Relaxed crystal structures

La3NiSb4Te2 (P4/nmm), relaxed in r2SCAN:
{"group": "P4/nmm", "origin": 2, "cell": {"a": 4.418, "c": 29.564}, "sites": [["Ni", "2a", 0.75, 0.25, 0], ["Sb", "2c", 0.25, 0.25, 0.042], ["La", "2c", 0.25, 0.25, 0.9164], ["Sb", "4f", 0.75, 0.25, 0.1714], ["La", "2c", 0.25, 0.25, 0.2631], ["Te", "2c", 0.25, 0.25, 0.7069], ["Te", "2c", 0.25, 0.25, 0.3772], ["La", "2c", 0.25, 0.25, 0.591], ["Sb", "2b", 0.75, 0.25, 0.5]]}

La9Ni2As8 (R-3m), relaxed in r2SCAN:
{"group": "R-3m", "cell": {"a": 4.334, "c": 98.129}, "sites": [["Ni", "6c", 0, 0, 0.3333], ["La", "6c", 0, 0, 0.0197], ["As", "6c", 0, 0, 0.7044], ["La", "6c", 0, 0, 0.3899], ["As", "6c", 0, 0, 0.0745], ["La", "6c", 0, 0, 0.7599], ["As", "6c", 0, 0, 0.4447], ["La", "6c", 0, 0, 0.13], ["As", "6c", 0, 0, 0.8149], ["La", "3b", 0, 0, 0.5]]}

La9Ni2As6Te2 (R-3m), relaxed in r2SCAN:
{"group": "R-3m", "cell": {"a": 4.351, "c": 100.934}, "sites": [["Ni", "6c", 0, 0, 0.3344], ["La", "6c", 0, 0, 0.018], ["Te", "6c", 0, 0, 0.7066], ["La", "6c", 0, 0, 0.3941], ["As", "6c", 0, 0, 0.0773], ["La", "6c", 0, 0, 0.7625], ["As", "6c", 0, 0, 0.4465], ["La", "6c", 0, 0, 0.1312], ["As", "6c", 0, 0, 0.8155], ["La", "3b", 0, 0, 0.5]]}

La4As3Te (R-3m), no spin, relaxed in r2SCAN:
{"group": "R-3m", "cell": {"a": 4.42, "c": 43.778}, "sites": [["Te", "3a", 0, 0, 0], ["La", "6c", 0, 0, 0.3814], ["As", "6c", 0, 0, 0.7518], ["La", "6c", 0, 0, 0.1271], ["As", "3b", 0, 0, 0.5]]}

La9Ni2Te8 (R-3m), relaxed in r2SCAN:
{"group": "R-3m", "cell": {"a": 4.439, "c": 106.229}, "sites": [["Ni", "6c", 0, 0, 0.334], ["La", "6c", 0, 0, 0.0165], ["Te", "6c", 0, 0, 0.7038], ["La", "6c", 0, 0, 0.3892], ["Te", "6c", 0, 0, 0.0741], ["La", "6c", 0, 0, 0.7592], ["Te", "6c", 0, 0, 0.4445], ["La", "6c", 0, 0, 0.1297], ["Te", "6c", 0, 0, 0.8148], ["La", "3b", 0, 0, 0.5]]}

La9Ni2Te8 (P-3m1), no spin, relaxed in r2SCAN:
{"group": "P-3m1", "cell": {"a": 4.432, "c": 35.671}, "sites": [["Ni", "2d", "1/3", "2/3", 0.0017], ["La", "2c", 0, 0, 0.0486], ["Te", "2d", "1/3", "2/3", 0.8876], ["La", "2c", 0, 0, 0.1697], ["Te", "2d", "1/3", "2/3", 0.2238], ["La", "2d", "1/3", "2/3", 0.7217], ["Te", "2c", 0, 0, 0.3342], ["La", "2d", "1/3", "2/3", 0.3899], ["Te", "2d", "1/3", "2/3", 0.5552], ["La", "1b", 0, 0, 0.5]]}

La9Ni2Te8 (C2/m), no spin, relaxed in r2SCAN:
{"group": "C2/m", "cell": {"a": 7.713, "b": 4.439, "c": 35.439, "beta": 93.01}, "sites": [["Ni", "4i", 0.337, 0, 0.0009], ["La", "4i", 0.061, 0, 0.0493], ["Te", "4i", 0.7374, 0, 0.1122], ["La", "4i", 0.4174, 0, 0.168], ["Te", "4i", 0.098, 0, 0.2229], ["La", "4i", 0.7782, 0, 0.2783], ["Te", "4i", 0.4587, 0, 0.3338], ["La", "4i", 0.1392, 0, 0.3892], ["Te", "4i", 0.8196, 0, 0.4447], ["La", "2d", 0.5, 0, 0.5]]}

La3NiBi4Te2 (P4/nmm), relaxed in r2SCAN:
{"group": "P4/nmm", "origin": 2, "cell": {"a": 4.545, "c": 29.484}, "sites": [["Ni", "2a", 0.75, 0.25, 0], ["Bi", "2c", 0.25, 0.25, 0.0445], ["La", "2c", 0.25, 0.25, 0.9189], ["Bi", "4f", 0.75, 0.25, 0.1715], ["La", "2c", 0.25, 0.25, 0.266], ["Te", "2c", 0.25, 0.25, 0.7076], ["Te", "2c", 0.25, 0.25, 0.3782], ["La", "2c", 0.25, 0.25, 0.5939], ["Bi", "2b", 0.75, 0.25, 0.5]]}
